Relaxed crystal structures

AcAl2 (I41/amd), relaxed in r2SCAN:
{"group": "I4_1/amd", "origin": 2, "cell": {"a": 4.604, "c": 15.799}, "sites": [["Ac", "4a", 0, 0.75, 0.125], ["Al", "8e", 0, 0.25, 0.292]]}

CeAl2 (I41/amd), relaxed in r2SCAN:
{"group": "I4_1/amd", "origin": 2, "cell": {"a": 4.367, "c": 15.468}, "sites": [["Ce", "4a", 0, 0.75, 0.125], ["Al", "8e", 0, 0.25, 0.2924]]}
